Relaxed structures: Pm-3m TmMg(100) on Pnma La2TiO5(010)

9 cells of TmMg(100) on 1 of La2TiO5(010), with [001] along [100]; the film is strained by +1.5% and −1.9% in the plane and +0.3% along its normal. The learned potential PET-MAD placed the film on the substrate, for up to three pairs of terminations. DFT then relaxed up to 6 Å on each side of the interface, with the rest of the substrate held and the rest of the film rigid, and the same atoms of each slab alone.

The interface (40 La, 36 Mg, 100 O, 20 Ti and 36 Tm atoms), relaxed in r2SCAN+rVV10:
232
Lattice="10.9959 0 0 0 11.378 0 0 0 48" pbc="T T F"
O 2.471 0.378 7.197
O 8.006 5.296 7.201
O 2.8 8.45 7.181
O 8.223 8.612 7.188
La 1.163 2.477 7.338
La 6.654 3.238 7.347
La 1.599 6.309 7.347
La 7.104 10.788 7.342
O 5.636 1.215 7.446
O 8.39 1.466 7.371
O 2.894 4.239 7.37
O 0.144 4.488 7.443
Ti 7.465 6.992 7.638
O 5.716 7.062 7.638
O 0.237 9.837 7.565
Ti 1.979 10.04 7.622
O 0.19 6.861 9.129
La 4.372 8.165 9.15
La 9.856 8.894 9.143
O 5.689 10.203 9.118
La 4.096 0.742 9.163
Ti 8.903 1.487 9.174
O 10.622 2.016 9.18
O 2.425 2.567 9.245
O 7.918 3.13 9.248
O 5.122 3.681 9.186
Ti 3.405 4.214 9.171
La 9.605 4.941 9.169
O 2.97 6.079 9.216
O 8.484 10.995 9.211
O 8.188 7.001 9.357
O 2.672 10.05 9.353
O 2.489 0.404 11.247
O 5.405 1.148 11.19
O 8.385 1.412 11.205
La 1.071 2.438 11.212
La 6.563 3.254 11.213
O 2.889 4.277 11.207
O 10.908 4.539 11.197
La 1.512 6.38 11.207
O 5.901 7.596 11.183
O 3.063 8.301 11.205
O 8.558 8.766 11.204
O 0.398 9.471 11.183
La 7.012 10.691 11.203
O 7.98 5.28 11.254
Ti 7.608 7.12 11.28
Ti 2.107 9.944 11.277
La 4.004 0.696 13.166
Ti 8.868 1.455 13.166
O 10.588 1.934 13.166
O 2.409 2.604 13.166
O 7.906 3.085 13.166
O 5.09 3.755 13.166
Ti 3.371 4.234 13.166
La 9.502 4.993 13.166
O 3.003 6.08 13.166
O 0.092 6.853 13.166
O 8.112 7.106 13.166
La 4.445 8.131 13.166
La 9.943 8.936 13.166
O 2.614 9.961 13.166
O 5.59 10.214 13.166
O 8.501 10.988 13.166
O 2.495 0.391 15.125
O 5.406 1.163 15.125
O 8.382 1.417 15.125
La 1.053 2.442 15.125
La 6.551 3.247 15.125
O 2.884 4.272 15.125
O 10.904 4.526 15.125
O 7.993 5.298 15.125
La 1.494 6.385 15.125
Ti 7.625 7.144 15.125
O 5.906 7.623 15.125
O 3.089 8.293 15.125
O 8.587 8.774 15.125
O 0.408 9.444 15.125
Ti 2.127 9.923 15.125
La 6.992 10.682 15.125
La 4.004 0.696 17.085
Ti 8.868 1.455 17.085
O 10.588 1.934 17.085
O 2.409 2.604 17.085
O 7.906 3.085 17.085
O 5.09 3.755 17.085
Ti 3.371 4.234 17.085
La 9.502 4.993 17.085
O 3.003 6.08 17.085
O 0.092 6.853 17.085
O 8.112 7.106 17.085
La 4.445 8.131 17.085
La 9.943 8.936 17.085
O 2.614 9.961 17.085
O 5.59 10.214 17.085
O 8.501 10.988 17.085
O 2.495 0.391 19.045
O 5.406 1.163 19.045
O 8.382 1.417 19.045
La 1.053 2.442 19.045
La 6.551 3.247 19.045
O 2.884 4.272 19.045
O 10.904 4.526 19.045
O 7.993 5.298 19.045
La 1.494 6.385 19.045
Ti 7.625 7.144 19.045
O 5.906 7.623 19.045
O 3.089 8.293 19.045
O 8.587 8.774 19.045
O 0.408 9.444 19.045
Ti 2.127 9.923 19.045
La 6.992 10.682 19.045
La 3.954 0.72 20.962
Ti 8.916 1.449 20.975
O 7.94 3.052 21.015
O 5.05 3.735 21.035
Ti 3.333 4.235 21.026
La 9.542 4.98 20.975
O 0.135 6.848 21.048
O 8.163 7.091 20.976
La 4.404 8.134 20.983
La 9.983 8.905 20.998
O 2.583 9.982 21.022
O 5.598 10.212 20.986
O 8.57 10.974 20.983
O 10.607 1.976 21.075
O 2.356 2.633 21.069
O 2.971 6.085 21.051
O 5.417 1.123 22.785
O 5.879 7.623 22.85
La 7.016 10.683 22.845
O 10.944 4.567 22.947
O 7.981 5.254 22.889
Ti 7.59 7.103 22.915
O 8.544 8.763 22.94
O 2.488 0.451 23.003
O 8.415 1.329 23.034
La 6.589 3.186 22.96
O 2.84 4.304 23.006
O 3.086 8.312 22.984
Ti 2.147 9.952 23.02
La 1.536 6.407 23.085
O 0.453 9.327 23.053
La 1.104 2.504 23.197
La 4.21 0.831 24.736
La 9.454 4.871 24.735
La 4.619 8.251 24.778
La 9.863 8.789 24.832
Ti 8.806 1.448 24.932
O 5.186 3.279 24.938
Ti 3.63 4.28 24.856
O 7.822 7.043 24.895
O 2.9 10.051 24.92
O 5.858 10.244 24.887
O 7.867 3.183 24.998
O 3.247 6.18 25.044
O 10.401 2.51 25.208
O 2.612 2.673 25.19
O 10.922 6.752 25.181
O 8.895 10.949 25.491
Tm 6.554 3.003 26.637
Tm 6.942 10.737 26.64
Tm 7.151 6.798 26.897
Tm 2.484 10.177 26.982
Tm 3.079 6.325 27.186
Tm 10.526 2.765 27.328
Tm 10.717 6.723 27.341
Tm 2.815 2.848 27.361
Tm 10.166 10.774 27.432
Mg 4.955 8.616 28.678
Mg 4.852 0.881 28.773
Mg 8.537 4.76 28.929
Mg 8.325 1.207 29.017
Mg 5.066 4.768 28.957
Mg 8.55 8.612 28.968
Mg 1.281 0.911 29.202
Mg 1.169 4.756 29.243
Mg 1.156 8.614 29.239
Tm 3.097 2.914 30.939
Tm 3.093 6.679 30.874
Tm 6.71 6.716 30.915
Tm 3.098 10.453 30.944
Tm 6.711 10.459 30.874
Tm 6.675 2.934 30.979
Tm 10.356 2.862 30.964
Tm 10.309 6.686 30.976
Tm 10.304 10.532 30.958
Mg 1.206 1.006 32.782
Mg 4.872 1.006 32.782
Mg 8.537 1.006 32.782
Mg 1.206 4.799 32.782
Mg 4.872 4.799 32.782
Mg 8.537 4.799 32.782
Mg 1.206 8.592 32.782
Mg 4.872 8.592 32.782
Mg 8.537 8.592 32.782
Tm 3.039 2.903 34.657
Tm 6.704 2.903 34.657
Tm 10.37 2.903 34.657
Tm 3.039 6.695 34.657
Tm 6.704 6.695 34.657
Tm 10.37 6.695 34.657
Tm 3.039 10.488 34.657
Tm 6.704 10.488 34.657
Tm 10.37 10.488 34.657
Mg 1.208 1.006 36.573
Mg 4.873 1.006 36.573
Mg 8.539 1.006 36.573
Mg 1.208 4.799 36.573
Mg 4.873 4.799 36.573
Mg 8.539 4.799 36.573
Mg 1.208 8.591 36.573
Mg 4.873 8.591 36.573
Mg 8.539 8.591 36.573
Tm 3.037 2.903 38.525
Tm 6.703 2.903 38.525
Tm 10.368 2.903 38.525
Tm 3.037 6.695 38.525
Tm 6.703 6.695 38.525
Tm 10.368 6.695 38.525
Tm 3.037 10.488 38.525
Tm 6.703 10.488 38.525
Tm 10.368 10.488 38.525
Mg 1.206 1.006 40.526
Mg 4.872 1.006 40.526
Mg 8.537 1.006 40.526
Mg 1.206 4.799 40.526
Mg 4.872 4.799 40.526
Mg 8.537 4.799 40.526
Mg 1.206 8.592 40.526
Mg 4.872 8.592 40.526
Mg 8.537 8.592 40.526

The strained slab of Pm-3m TmMg(100) alone (36 Mg and 36 Tm atoms), relaxed in r2SCAN+rVV10:
72
Lattice="10.9959 0 0 0 11.378 0 0 0 26.88" pbc="T T F"
Tm 3.071 2.916 6.946
Tm 6.736 2.916 6.946
Tm 10.402 2.916 6.946
Tm 3.071 6.708 6.946
Tm 6.736 6.708 6.946
Tm 10.402 6.708 6.946
Tm 3.071 10.501 6.946
Tm 6.736 10.501 6.946
Tm 10.402 10.501 6.946
Mg 1.239 1.019 8.733
Mg 4.904 1.019 8.733
Mg 8.569 1.019 8.733
Mg 1.239 4.812 8.733
Mg 4.904 4.812 8.733
Mg 8.569 4.812 8.733
Mg 1.239 8.604 8.733
Mg 4.904 8.604 8.733
Mg 8.569 8.604 8.733
Tm 3.071 2.916 10.582
Tm 6.737 2.916 10.582
Tm 10.402 2.916 10.582
Tm 3.071 6.708 10.582
Tm 6.737 6.708 10.582
Tm 10.402 6.708 10.582
Tm 3.071 10.501 10.582
Tm 6.737 10.501 10.582
Tm 10.402 10.501 10.582
Mg 1.239 1.019 12.454
Mg 4.904 1.019 12.454
Mg 8.57 1.019 12.454
Mg 1.239 4.811 12.454
Mg 4.904 4.811 12.454
Mg 8.57 4.811 12.454
Mg 1.239 8.604 12.454
Mg 4.904 8.604 12.454
Mg 8.57 8.604 12.454
Tm 3.072 2.915 14.328
Tm 6.737 2.915 14.328
Tm 10.402 2.915 14.328
Tm 3.072 6.708 14.328
Tm 6.737 6.708 14.328
Tm 10.402 6.708 14.328
Tm 3.072 10.501 14.328
Tm 6.737 10.501 14.328
Tm 10.402 10.501 14.328
Mg 1.241 1.018 16.244
Mg 4.906 1.018 16.244
Mg 8.571 1.018 16.244
Mg 1.241 4.811 16.244
Mg 4.906 4.811 16.244
Mg 8.571 4.811 16.244
Mg 1.241 8.604 16.244
Mg 4.906 8.604 16.244
Mg 8.571 8.604 16.244
Tm 3.07 2.915 18.197
Tm 6.735 2.915 18.197
Tm 10.401 2.915 18.197
Tm 3.07 6.708 18.197
Tm 6.735 6.708 18.197
Tm 10.401 6.708 18.197
Tm 3.07 10.501 18.197
Tm 6.735 10.501 18.197
Tm 10.401 10.501 18.197
Mg 1.239 1.019 20.198
Mg 4.904 1.019 20.198
Mg 8.569 1.019 20.198
Mg 1.239 4.812 20.198
Mg 4.904 4.812 20.198
Mg 8.569 4.812 20.198
Mg 1.239 8.604 20.198
Mg 4.904 8.604 20.198
Mg 8.569 8.604 20.198

The interface (40 La, 36 Mg, 100 O, 20 Ti and 36 Tm atoms), relaxed in r2SCAN+rVV10:
232
Lattice="10.9959 0 0 0 11.378 0 0 0 48" pbc="T T F"
O 2.471 0.378 7.287
O 8.006 5.296 7.291
O 2.8 8.45 7.271
O 8.223 8.612 7.277
La 1.163 2.477 7.428
La 6.654 3.238 7.436
La 1.599 6.309 7.436
La 7.104 10.788 7.431
O 5.636 1.215 7.535
O 8.39 1.466 7.461
O 2.894 4.239 7.46
O 0.144 4.488 7.532
Ti 7.465 6.992 7.727
O 5.716 7.062 7.728
O 0.237 9.837 7.654
Ti 1.979 10.04 7.712
O 0.19 6.861 9.219
La 4.372 8.165 9.239
La 9.856 8.894 9.233
O 5.689 10.203 9.208
La 4.096 0.742 9.253
Ti 8.903 1.487 9.264
O 10.622 2.016 9.27
O 2.425 2.567 9.335
O 7.918 3.13 9.338
O 5.122 3.681 9.276
Ti 3.405 4.214 9.261
La 9.605 4.941 9.258
O 2.97 6.079 9.305
O 8.484 10.995 9.301
O 8.188 7.001 9.447
O 2.672 10.05 9.442
O 2.489 0.404 11.337
O 5.405 1.148 11.28
O 8.385 1.412 11.294
La 1.071 2.438 11.301
La 6.563 3.254 11.303
O 2.889 4.277 11.297
O 10.908 4.539 11.286
O 7.98 5.28 11.343
La 1.512 6.38 11.296
O 5.901 7.596 11.273
O 3.063 8.301 11.295
O 8.558 8.766 11.293
O 0.398 9.471 11.273
La 7.012 10.691 11.293
Ti 7.608 7.12 11.369
Ti 2.107 9.944 11.367
La 4.004 0.696 13.255
Ti 8.868 1.455 13.255
O 10.588 1.934 13.255
O 2.409 2.604 13.255
O 7.906 3.085 13.255
O 5.09 3.755 13.255
Ti 3.371 4.234 13.255
La 9.502 4.993 13.255
O 3.003 6.08 13.255
O 0.092 6.853 13.255
O 8.112 7.106 13.255
La 4.445 8.131 13.255
La 9.943 8.936 13.255
O 2.614 9.961 13.255
O 5.59 10.214 13.255
O 8.501 10.988 13.255
O 2.495 0.391 15.215
O 5.406 1.163 15.215
O 8.382 1.417 15.215
La 1.053 2.442 15.215
La 6.551 3.247 15.215
O 2.884 4.272 15.215
O 10.904 4.526 15.215
O 7.993 5.298 15.215
La 1.494 6.385 15.215
Ti 7.625 7.144 15.215
O 5.906 7.623 15.215
O 3.089 8.293 15.215
O 8.587 8.774 15.215
O 0.408 9.444 15.215
Ti 2.127 9.923 15.215
La 6.992 10.682 15.215
La 4.004 0.696 17.175
Ti 8.868 1.455 17.175
O 10.588 1.934 17.175
O 2.409 2.604 17.175
O 7.906 3.085 17.175
O 5.09 3.755 17.175
Ti 3.371 4.234 17.175
La 9.502 4.993 17.175
O 3.003 6.08 17.175
O 0.092 6.853 17.175
O 8.112 7.106 17.175
La 4.445 8.131 17.175
La 9.943 8.936 17.175
O 2.614 9.961 17.175
O 5.59 10.214 17.175
O 8.501 10.988 17.175
O 2.495 0.391 19.134
O 5.406 1.163 19.134
O 8.382 1.417 19.134
La 1.053 2.442 19.134
La 6.551 3.247 19.134
O 2.884 4.272 19.134
O 10.904 4.526 19.134
O 7.993 5.298 19.134
La 1.494 6.385 19.134
Ti 7.625 7.144 19.134
O 5.906 7.623 19.134
O 3.089 8.293 19.134
O 8.587 8.774 19.134
O 0.408 9.444 19.134
Ti 2.127 9.923 19.134
La 6.992 10.682 19.134
La 4.024 0.7 21.076
Ti 8.842 1.437 21.072
O 10.558 1.928 21.09
O 2.442 2.614 21.063
O 7.875 3.046 21.141
Ti 3.408 4.237 21.071
La 9.463 4.991 21.082
O 3.061 6.094 21.071
O 0.074 6.849 21.071
O 8.07 7.093 21.112
La 4.469 8.156 21.105
La 9.911 8.934 21.094
O 2.644 9.985 21.063
O 5.62 10.213 21.14
O 8.467 10.983 21.121
O 5.11 3.731 21.153
O 2.473 0.462 22.997
La 1.064 2.482 23
O 2.867 4.297 23.018
O 10.887 4.558 22.999
La 1.527 6.404 22.992
O 3.054 8.344 23.032
O 0.369 9.419 23.013
Ti 2.072 9.974 23.043
O 5.405 1.136 23.074
O 8.355 1.367 23.073
O 7.964 5.25 23.09
Ti 7.625 7.134 23.124
O 8.58 8.76 23.08
La 6.595 3.191 23.217
O 5.935 7.739 23.212
La 6.957 10.622 23.188
La 3.906 0.846 24.894
Ti 9.056 1.384 24.86
O 10.7 2.056 24.932
Ti 3.33 4.257 24.947
La 9.615 4.955 24.914
O 2.421 10.054 24.916
O 3.012 6.131 25.032
O 0.224 6.762 24.965
O 8.341 7.026 24.966
La 4.246 8.295 25.018
La 10.041 8.783 24.967
O 2.292 2.72 25.07
O 4.924 3.385 25.084
O 5.365 10.338 25.088
O 8.711 10.909 25.099
O 8.099 2.967 25.204
Mg 1.544 6.475 26.538
Mg 0.998 2.566 26.597
Mg 1.699 10.324 26.845
Mg 7.865 6.967 26.934
Mg 5.229 3.22 27.149
Mg 8.399 10.736 27.112
Mg 8.277 2.856 27.248
Mg 5.347 10.45 27.183
Mg 4.972 6.45 27.672
Tm 3.147 0.945 29.043
Tm 10.502 0.946 29.035
Tm 2.889 4.617 29.035
Tm 10.43 4.769 28.996
Tm 10.474 8.583 28.965
Tm 3.091 8.567 29.126
Tm 6.746 1.045 29.297
Tm 6.9 4.814 29.349
Tm 6.814 8.626 29.303
Mg 1.241 2.839 31.004
Mg 8.704 2.847 31.019
Mg 4.877 2.926 31.012
Mg 4.869 6.622 30.961
Mg 1.246 6.657 30.971
Mg 8.711 6.715 31.035
Mg 1.275 10.459 30.97
Mg 4.909 10.47 31.04
Mg 8.694 10.493 31.003
Tm 3.115 0.981 32.842
Tm 6.78 0.981 32.842
Tm 10.445 0.981 32.842
Tm 3.115 4.773 32.842
Tm 6.78 4.773 32.842
Tm 10.445 4.773 32.842
Tm 3.115 8.566 32.842
Tm 6.78 8.566 32.842
Tm 10.445 8.566 32.842
Mg 1.282 2.877 34.716
Mg 4.947 2.877 34.716
Mg 8.613 2.877 34.716
Mg 1.282 6.67 34.716
Mg 4.947 6.67 34.716
Mg 8.613 6.67 34.716
Mg 1.282 10.462 34.716
Mg 4.947 10.462 34.716
Mg 8.613 10.462 34.716
Tm 3.108 0.982 36.662
Tm 6.774 0.982 36.662
Tm 10.439 0.982 36.662
Tm 3.108 4.775 36.662
Tm 6.774 4.775 36.662
Tm 10.439 4.775 36.662
Tm 3.108 8.567 36.662
Tm 6.774 8.567 36.662
Tm 10.439 8.567 36.662
Mg 1.281 2.88 38.6
Mg 4.947 2.88 38.6
Mg 8.612 2.88 38.6
Mg 1.281 6.673 38.6
Mg 4.947 6.673 38.6
Mg 8.612 6.673 38.6
Mg 1.281 10.466 38.6
Mg 4.947 10.466 38.6
Mg 8.612 10.466 38.6
Tm 3.112 0.983 40.486
Tm 6.777 0.983 40.486
Tm 10.443 0.983 40.486
Tm 3.112 4.776 40.486
Tm 6.777 4.776 40.486
Tm 10.443 4.776 40.486
Tm 3.112 8.568 40.486
Tm 6.777 8.568 40.486
Tm 10.443 8.568 40.486

The strained slab of Pm-3m TmMg(100) alone (36 Mg and 36 Tm atoms), relaxed in r2SCAN+rVV10:
72
Lattice="10.9959 0 0 0 11.378 0 0 0 26.88" pbc="T T F"
Mg 1.282 2.887 6.827
Mg 4.946 2.888 6.827
Mg 8.612 2.888 6.827
Mg 1.282 6.68 6.824
Mg 4.946 6.681 6.825
Mg 8.611 6.679 6.824
Mg 1.283 10.478 6.826
Mg 4.946 10.477 6.826
Mg 8.612 10.478 6.825
Tm 3.114 0.992 8.826
Tm 6.779 0.992 8.826
Tm 10.445 0.992 8.825
Tm 3.114 4.786 8.825
Tm 6.779 4.786 8.824
Tm 10.445 4.786 8.824
Tm 3.114 8.578 8.823
Tm 6.78 8.578 8.822
Tm 10.444 8.578 8.822
Mg 1.281 2.889 10.704
Mg 4.947 2.89 10.704
Mg 8.612 2.89 10.704
Mg 1.281 6.682 10.704
Mg 4.947 6.683 10.704
Mg 8.612 6.682 10.703
Mg 1.281 10.473 10.704
Mg 4.947 10.473 10.704
Mg 8.612 10.473 10.704
Tm 3.114 0.993 12.555
Tm 6.779 0.993 12.555
Tm 10.444 0.993 12.555
Tm 3.114 4.785 12.555
Tm 6.779 4.785 12.555
Tm 10.444 4.785 12.555
Tm 3.114 8.578 12.555
Tm 6.779 8.578 12.555
Tm 10.444 8.578 12.555
Mg 1.281 2.889 14.429
Mg 4.947 2.889 14.429
Mg 8.612 2.889 14.429
Mg 1.281 6.682 14.429
Mg 4.947 6.682 14.429
Mg 8.612 6.682 14.429
Mg 1.281 10.474 14.429
Mg 4.947 10.474 14.429
Mg 8.612 10.474 14.429
Tm 3.108 0.994 16.375
Tm 6.773 0.994 16.375
Tm 10.438 0.994 16.375
Tm 3.108 4.787 16.375
Tm 6.773 4.787 16.375
Tm 10.438 4.787 16.375
Tm 3.108 8.579 16.375
Tm 6.773 8.579 16.375
Tm 10.438 8.579 16.375
Mg 1.28 2.892 18.313
Mg 4.946 2.892 18.313
Mg 8.611 2.892 18.313
Mg 1.28 6.685 18.313
Mg 4.946 6.685 18.313
Mg 8.611 6.685 18.313
Mg 1.28 10.478 18.313
Mg 4.946 10.478 18.313
Mg 8.611 10.478 18.313
Tm 3.111 0.995 20.199
Tm 6.776 0.995 20.199
Tm 10.442 0.995 20.199
Tm 3.111 4.788 20.199
Tm 6.776 4.788 20.199
Tm 10.442 4.788 20.199
Tm 3.111 8.58 20.199
Tm 6.776 8.58 20.199
Tm 10.442 8.58 20.199
